Relaxed crystal structures

Ba2SbBr (R-3m), relaxed in r2SCAN:
{"group": "R-3m", "cell": {"a": 5.025, "c": 23.484}, "sites": [["Ba", "6c", 0, 0, 0.2559], ["Sb", "3a", 0, 0, 0], ["Br", "3b", 0, 0, 0.5]]}

BaMgSbF (P4/nmm), relaxed in r2SCAN:
{"group": "P4/nmm", "origin": 2, "cell": {"a": 4.598, "c": 9.859}, "sites": [["Ba", "2c", 0.25, 0.25, 0.1392], ["Mg", "2b", 0.75, 0.25, 0.5], ["Sb", "2c", 0.25, 0.25, 0.6749], ["F", "2a", 0.75, 0.25, 0]]}

SrMgSbF (P4/nmm), relaxed in r2SCAN:
{"group": "P4/nmm", "origin": 2, "cell": {"a": 4.459, "c": 9.461}, "sites": [["Sr", "2c", 0.25, 0.25, 0.1278], ["Mg", "2b", 0.75, 0.25, 0.5], ["Sb", "2c", 0.25, 0.25, 0.6877], ["F", "2a", 0.75, 0.25, 0]]}

KAg2SbS4 (I-42m), relaxed in r2SCAN:
{"group": "I-42m", "cell": {"a": 6.858, "c": 8.635}, "sites": [["K", "2a", 0, 0, 0], ["Sb", "2b", 0, 0, 0.5], ["Ag", "4d", 0, 0.5, 0.25], ["S", "8i", 0.199, 0.199, 0.344]]}

Li2AgSbS4 (I-42m), relaxed in r2SCAN:
{"group": "I-42m", "cell": {"a": 5.749, "c": 10.838}, "sites": [["Ag", "2a", 0, 0, 0], ["Sb", "2b", 0, 0, 0.5], ["Li", "4d", 0, 0.5, 0.25], ["S", "8i", 0.2663, 0.2663, 0.1289]]}

Ba4Mg4SbAs3F4 (P4mm), relaxed in r2SCAN:
{"group": "P4mm", "cell": {"a": 6.293, "c": 9.68}, "sites": [["Ba", "1a", 0, 0, 0.153], ["Ba", "1b", 0.5, 0.5, 0.1549], ["Ba", "2c", 0.5, 0, 0.8538], ["Mg", "4d", 0.2549, 0.2549, 0.4957], ["Sb", "1a", 0, 0, 0.6732], ["As", "1b", 0.5, 0.5, 0.6553], ["As", "2c", 0.5, 0, 0.3386], ["F", "4d", 0.2517, 0.2517, 0.0042]]}

Ba4Mg2Cd2SbAs3F4 (Cmm2), relaxed in r2SCAN:
{"group": "Cmm2", "cell": {"a": 8.909, "b": 8.891, "c": 9.706}, "sites": [["Ba", "2a", 0, 0, 0.152], ["Ba", "2b", 0, 0.5, 0.1528], ["Ba", "4c", 0.25, 0.25, 0.8525], ["Mg", "4d", 0.2566, 0, 0.4932], ["Cd", "4e", 0, 0.2531, 0.4939], ["Sb", "2a", 0, 0, 0.6758], ["As", "2b", 0, 0.5, 0.6625], ["As", "4c", 0.25, 0.25, 0.3276], ["F", "4d", 0.2515, 0, 0.0022], ["F", "4e", 0, 0.2514, 0.002]]}

Zn2GaSbN4 (Pmn21), relaxed in r2SCAN:
{"group": "Pmn2_1", "cell": {"a": 6.504, "b": 5.727, "c": 5.355}, "sites": [["Zn", "4b", 0.25, 0.3343, 0], ["Ga", "2a", 0, 0.1677, 0.5005], ["Sb", "2a", 0, 0.8373, 0.0012], ["N", "2a", 0, 0.8464, 0.3748], ["N", "2a", 0, 0.1613, 0.8646], ["N", "4b", 0.2469, 0.329, 0.3825]]}

MgZnGaSbN4 (Pc), relaxed in r2SCAN:
{"group": "Pn", "cell": {"a": 6.517, "b": 5.803, "c": 5.351, "beta": 89.99}, "sites": [["Zn", "2a", 0.25, 0.3335, 0], ["Mg", "2a", 0.7502, 0.3377, -0.0028], ["Ga", "2a", 0.0001, 0.1646, 0.5011], ["Sb", "2a", 0.0004, 0.8407, 0.0019], ["N", "2a", 0.9986, 0.8477, 0.3754], ["N", "2a", 0.0018, 0.1596, 0.8659], ["N", "2a", 0.2478, 0.3231, 0.3839], ["N", "2a", 0.7526, 0.3287, 0.3881]]}

Mg2InSbN4 (Pmn21), relaxed in r2SCAN:
{"group": "Pmn2_1", "cell": {"a": 6.83, "b": 5.941, "c": 5.485}, "sites": [["Mg", "4b", 0.2492, 0.3329, 0], ["In", "2a", 0, 0.1653, 0.5011], ["Sb", "2a", 0, 0.8298, 0.0048], ["N", "2a", 0, 0.8222, 0.3686], ["N", "2a", 0, 0.1516, 0.898], ["N", "4b", 0.2644, 0.3342, 0.3819]]}

Zn4Ga2TaSbN8 (Pm), relaxed in r2SCAN:
{"group": "Pm", "cell": {"a": 5.695, "b": 6.525, "c": 5.325, "beta": 90.21}, "sites": [["Zn", "2c", 0.3343, 0.2515, 0], ["Zn", "2c", 0.6684, 0.2513, 0.4978], ["Ga", "1a", 0.1732, 0, 0.4985], ["Ga", "1b", 0.8335, 0.5, 0.0001], ["Sb", "1a", 0.8383, 0, 0], ["Ta", "1b", 0.1679, 0.5, 0.4984], ["N", "1a", 0.8479, 0, 0.3752], ["N", "1b", 0.1524, 0.5, 0.8628], ["N", "1a", 0.1646, 0, 0.8653], ["N", "1b", 0.8496, 0.5, 0.3662], ["N", "2c", 0.3274, 0.2503, 0.3852], ["N", "2c", 0.672, 0.2536, 0.8824]]}

Zn8Ga4TaSb3N16 (P1), relaxed in r2SCAN:
{"group": "P1", "cell": {"a": 6.583, "b": 7.778, "c": 7.782, "alpha": 93.4, "beta": 89.94, "gamma": 90.01}, "sites": [["Ta", "1a", 0.0006, 0.9158, 0.0846], ["Sb", "1a", -0.0003, 0.4164, 0.5846], ["Sb", "1a", 0.4994, 0.3342, 0.1668], ["Sb", "1a", 0.4994, 0.8342, 0.6665], ["Zn", "1a", -0.0002, 0.3325, 0.1649], ["Zn", "1a", 0.0001, 0.8363, 0.6669], ["Zn", "1a", 0.5006, 0.4147, 0.5858], ["Zn", "1a", 0.5014, 0.9141, 0.085], ["Zn", "1a", 0.2478, 0.1664, 0.8323], ["Zn", "1a", 0.2486, 0.6684, 0.3305], ["Zn", "1a", 0.751, 0.5834, 0.92], ["Zn", "1a", 0.7522, 0.0804, 0.4165], ["Ga", "1a", 0.7501, 0.1662, 0.8332], ["Ga", "1a", 0.7496, 0.6657, 0.3333], ["Ga", "1a", 0.2512, 0.5836, 0.9173], ["Ga", "1a", 0.2505, 0.0839, 0.4168], ["N", "1a", 0.009, 0.6, 0.7759], ["N", "1a", 0.0112, 0.0937, 0.2714], ["N", "1a", 0.9912, 0.5231, 0.358], ["N", "1a", 0.9888, 0.023, 0.8643], ["N", "1a", 0.254, 0.3624, 0.0201], ["N", "1a", 0.2539, 0.8627, 0.52], ["N", "1a", 0.7456, 0.3464, 0.0191], ["N", "1a", 0.7462, 0.8452, 0.5195], ["N", "1a", 0.5066, 0.5252, 0.3507], ["N", "1a", 0.5074, 0.0253, 0.8501], ["N", "1a", 0.493, 0.6086, 0.7756], ["N", "1a", 0.4928, 0.108, 0.2749], ["N", "1a", 0.76, 0.773, 0.1148], ["N", "1a", 0.7545, 0.269, 0.6119], ["N", "1a", 0.2414, 0.7719, 0.0941], ["N", "1a", 0.2459, 0.2688, 0.5969]]}

Zn8Ga4TaSb3N16 (P1), relaxed in HSEsol:
{"group": "P1", "cell": {"a": 6.533, "b": 7.713, "c": 7.716, "alpha": 93.54, "beta": 89.94, "gamma": 90.01}, "sites": [["Ta", "1a", 0.0005, 0.9158, 0.0845], ["Sb", "1a", -0.0004, 0.4159, 0.5842], ["Sb", "1a", 0.4992, 0.3342, 0.1668], ["Sb", "1a", 0.4993, 0.8342, 0.6665], ["Zn", "1a", -0.0001, 0.3329, 0.1643], ["Zn", "1a", 0.0001, 0.8358, 0.6664], ["Zn", "1a", 0.5006, 0.4146, 0.5856], ["Zn", "1a", 0.5015, 0.9143, 0.0848], ["Zn", "1a", 0.2481, 0.1667, 0.8321], ["Zn", "1a", 0.2485, 0.6682, 0.3307], ["Zn", "1a", 0.751, 0.583, 0.9193], ["Zn", "1a", 0.7515, 0.0803, 0.4167], ["Ga", "1a", 0.75, 0.1662, 0.8332], ["Ga", "1a", 0.7495, 0.6656, 0.3337], ["Ga", "1a", 0.2515, 0.5834, 0.9167], ["Ga", "1a", 0.2508, 0.0837, 0.4167], ["N", "1a", 0.0094, 0.5991, 0.7752], ["N", "1a", 0.0113, 0.0942, 0.2718], ["N", "1a", 0.9907, 0.5232, 0.3591], ["N", "1a", 0.9886, 0.0235, 0.8643], ["N", "1a", 0.2551, 0.3631, 0.0207], ["N", "1a", 0.255, 0.8631, 0.5207], ["N", "1a", 0.7445, 0.3464, 0.0196], ["N", "1a", 0.7451, 0.8452, 0.5201], ["N", "1a", 0.5069, 0.5249, 0.3503], ["N", "1a", 0.5077, 0.0251, 0.8496], ["N", "1a", 0.4927, 0.6097, 0.7753], ["N", "1a", 0.4923, 0.1093, 0.2748], ["N", "1a", 0.7601, 0.773, 0.1154], ["N", "1a", 0.7552, 0.2697, 0.6125], ["N", "1a", 0.2414, 0.7719, 0.0941], ["N", "1a", 0.2451, 0.2694, 0.5966]]}

Zn8Ga4NbSb3N16 (P1), relaxed in HSEsol:
{"group": "P1", "cell": {"a": 6.532, "b": 7.711, "c": 7.714, "alpha": 93.54, "beta": 89.94, "gamma": 90.01}, "sites": [["Nb", "1a", 0.0007, 0.9158, 0.0845], ["Sb", "1a", -0.0004, 0.4158, 0.5842], ["Sb", "1a", 0.4992, 0.3343, 0.1668], ["Sb", "1a", 0.4994, 0.8341, 0.6665], ["Zn", "1a", -0.0002, 0.3327, 0.1641], ["Zn", "1a", 0.0002, 0.8358, 0.6667], ["Zn", "1a", 0.5006, 0.4144, 0.5856], ["Zn", "1a", 0.5016, 0.9144, 0.0847], ["Zn", "1a", 0.2482, 0.1666, 0.8321], ["Zn", "1a", 0.2483, 0.6682, 0.3307], ["Zn", "1a", 0.7511, 0.5832, 0.9194], ["Zn", "1a", 0.7515, 0.0801, 0.4164], ["Ga", "1a", 0.7501, 0.1662, 0.8334], ["Ga", "1a", 0.7497, 0.6657, 0.3336], ["Ga", "1a", 0.2513, 0.5835, 0.9168], ["Ga", "1a", 0.2508, 0.0835, 0.4165], ["N", "1a", 0.0094, 0.5992, 0.7752], ["N", "1a", 0.0111, 0.094, 0.2714], ["N", "1a", 0.9908, 0.523, 0.359], ["N", "1a", 0.9888, 0.0234, 0.8647], ["N", "1a", 0.2551, 0.3631, 0.0206], ["N", "1a", 0.2549, 0.8631, 0.5207], ["N", "1a", 0.7445, 0.3464, 0.0196], ["N", "1a", 0.7453, 0.8452, 0.5202], ["N", "1a", 0.507, 0.525, 0.3504], ["N", "1a", 0.5078, 0.025, 0.8497], ["N", "1a", 0.4926, 0.6097, 0.7754], ["N", "1a", 0.4923, 0.1092, 0.2747], ["N", "1a", 0.7602, 0.7732, 0.1153], ["N", "1a", 0.7552, 0.2695, 0.6125], ["N", "1a", 0.2412, 0.7721, 0.0943], ["N", "1a", 0.2451, 0.2692, 0.5966]]}

Zn8Ga4TaSb3N16 (P1), relaxed in HSEsol:
{"group": "P1", "cell": {"a": 13.064, "b": 5.622, "c": 5.284, "alpha": 90.03, "beta": 89.97, "gamma": 90.04}, "sites": [["Ta", "1a", 0.0003, 0.8313, -0.0012], ["Sb", "1a", 0.4999, 0.8322, 0.001], ["Sb", "1a", 0.2495, 0.1673, 0.5011], ["Sb", "1a", 0.7499, 0.1682, 0.5005], ["Zn", "1a", -0.0001, 0.1682, 0.4992], ["Zn", "1a", 0.5003, 0.1702, 0.5], ["Zn", "1a", 0.2498, 0.8292, 0.0001], ["Zn", "1a", 0.7513, 0.8297, -0.001], ["Zn", "1a", 0.1235, 0.3359, -0.0016], ["Zn", "1a", 0.625, 0.3366, -0.001], ["Zn", "1a", 0.3753, 0.6633, 0.4999], ["Zn", "1a", 0.8761, 0.6642, 0.4991], ["Ga", "1a", 0.3747, 0.3322, 0.0003], ["Ga", "1a", 0.8752, 0.333, -0.0016], ["Ga", "1a", 0.1256, 0.6663, 0.5002], ["Ga", "1a", 0.6257, 0.6677, 0.5], ["N", "1a", 0.0058, 0.8222, 0.3644], ["N", "1a", 0.5046, 0.8244, 0.375], ["N", "1a", 0.9945, 0.1589, 0.8855], ["N", "1a", 0.4954, 0.1649, 0.8845], ["N", "1a", 0.1273, 0.342, 0.3837], ["N", "1a", 0.6278, 0.3433, 0.3836], ["N", "1a", 0.3723, 0.3256, 0.366], ["N", "1a", 0.8726, 0.3266, 0.3652], ["N", "1a", 0.2535, 0.1753, 0.8753], ["N", "1a", 0.754, 0.175, 0.8746], ["N", "1a", 0.246, 0.8344, 0.3847], ["N", "1a", 0.7465, 0.835, 0.3842], ["N", "1a", 0.3776, 0.6568, 0.8845], ["N", "1a", 0.8801, 0.6582, 0.8861], ["N", "1a", 0.1206, 0.676, 0.866], ["N", "1a", 0.6228, 0.6745, 0.8657]]}

Zn8Ga4TaSb3N16 (P1), relaxed in r2SCAN:
{"group": "P1", "cell": {"a": 13.167, "b": 5.665, "c": 5.338, "alpha": 90.03, "beta": 89.98, "gamma": 90.04}, "sites": [["Ta", "1a", 0.0004, 0.8311, -0.0006], ["Sb", "1a", 0.5, 0.832, 0.0011], ["Sb", "1a", 0.2495, 0.1675, 0.5011], ["Sb", "1a", 0.7501, 0.1684, 0.5007], ["Zn", "1a", -0.0001, 0.1675, 0.5004], ["Zn", "1a", 0.5003, 0.1703, 0.5003], ["Zn", "1a", 0.2495, 0.8289, 0.0002], ["Zn", "1a", 0.7518, 0.8294, -0.0007], ["Zn", "1a", 0.1231, 0.3361, -0.0015], ["Zn", "1a", 0.6252, 0.3366, -0.0007], ["Zn", "1a", 0.3753, 0.6633, 0.5], ["Zn", "1a", 0.8766, 0.6646, 0.5002], ["Ga", "1a", 0.3745, 0.3319, 0], ["Ga", "1a", 0.8754, 0.3329, -0.0016], ["Ga", "1a", 0.1254, 0.6667, 0.5004], ["Ga", "1a", 0.6258, 0.6681, 0.4998], ["N", "1a", 0.0057, 0.8225, 0.364], ["N", "1a", 0.5045, 0.8247, 0.3758], ["N", "1a", 0.9946, 0.1583, 0.885], ["N", "1a", 0.4956, 0.166, 0.8834], ["N", "1a", 0.1267, 0.3424, 0.3827], ["N", "1a", 0.6274, 0.3435, 0.3825], ["N", "1a", 0.3727, 0.3262, 0.3653], ["N", "1a", 0.8734, 0.3275, 0.3649], ["N", "1a", 0.2531, 0.175, 0.8759], ["N", "1a", 0.754, 0.1747, 0.8754], ["N", "1a", 0.2462, 0.8333, 0.3836], ["N", "1a", 0.7471, 0.8339, 0.3833], ["N", "1a", 0.377, 0.6566, 0.8833], ["N", "1a", 0.8804, 0.6583, 0.8857], ["N", "1a", 0.1205, 0.6759, 0.8657], ["N", "1a", 0.6235, 0.6739, 0.8652]]}

Zn8Ga4TaSb3N16 (P1), relaxed in r2SCAN:
{"group": "P1", "cell": {"a": 6.58, "b": 11.317, "c": 5.336, "alpha": 90.02, "beta": 89.89, "gamma": 89.8}, "sites": [["Ta", "1a", 0.0042, 0.4153, -0.0007], ["Sb", "1a", -0.0045, 0.916, 0.0006], ["Sb", "1a", 0.5055, 0.084, 0.5014], ["Sb", "1a", 0.4964, 0.584, 0.5], ["Zn", "1a", 0.0022, 0.0851, 0.4998], ["Zn", "1a", 0, 0.5838, 0.5005], ["Zn", "1a", 0.5025, 0.4146, -0.0011], ["Zn", "1a", 0.4986, 0.9146, 0.0006], ["Zn", "1a", 0.2521, 0.1685, -0.0002], ["Zn", "1a", 0.7571, 0.333, 0.5002], ["Zn", "1a", 0.7497, 0.6661, -0.0017], ["Zn", "1a", 0.2473, 0.8327, 0.4998], ["Ga", "1a", 0.752, 0.1676, -0.0007], ["Ga", "1a", 0.2561, 0.3331, 0.5006], ["Ga", "1a", 0.2463, 0.6668, -0.0011], ["Ga", "1a", 0.7477, 0.8324, 0.5001], ["N", "1a", 0.0157, 0.4109, 0.3637], ["N", "1a", 0.9962, 0.0833, 0.8831], ["N", "1a", 0.2578, 0.1698, 0.3831], ["N", "1a", 0.7489, 0.166, 0.3648], ["N", "1a", 0.51, 0.0876, 0.8763], ["N", "1a", 0.499, 0.4165, 0.3833], ["N", "1a", 0.7619, 0.331, 0.8847], ["N", "1a", 0.244, 0.337, 0.8662], ["N", "1a", 0.9893, 0.9121, 0.3753], ["N", "1a", 0.0073, 0.5793, 0.8854], ["N", "1a", 0.7446, 0.669, 0.3822], ["N", "1a", 0.2516, 0.6657, 0.3646], ["N", "1a", 0.4906, 0.5879, 0.8747], ["N", "1a", 0.5044, 0.9166, 0.3837], ["N", "1a", 0.2438, 0.8304, 0.8827], ["N", "1a", 0.7523, 0.8336, 0.8651]]}

Zn8Ga4TaSb3N16 (P-4), relaxed in r2SCAN:
{"group": "P-4", "cell": {"a": 6.579, "c": 9.186}, "sites": [["Ta", "1a", 0, 0, 0], ["Sb", "1c", 0.5, 0.5, 0], ["Sb", "2g", 0, 0.5, 0.4999], ["Zn", "2g", 0, 0.5, -0.0004], ["Zn", "1b", 0, 0, 0.5], ["Zn", "1d", 0.5, 0.5, 0.5], ["Zn", "4h", 0.2488, 0.2471, 0.2485], ["Ga", "4h", 0.2508, 0.7495, 0.2496], ["N", "4h", 0.2404, 0.9881, 0.1239], ["N", "4h", 0.7459, 0.4926, 0.1275], ["N", "4h", 0.2459, 0.4928, 0.6278], ["N", "4h", 0.7461, 0.9908, 0.6276]]}
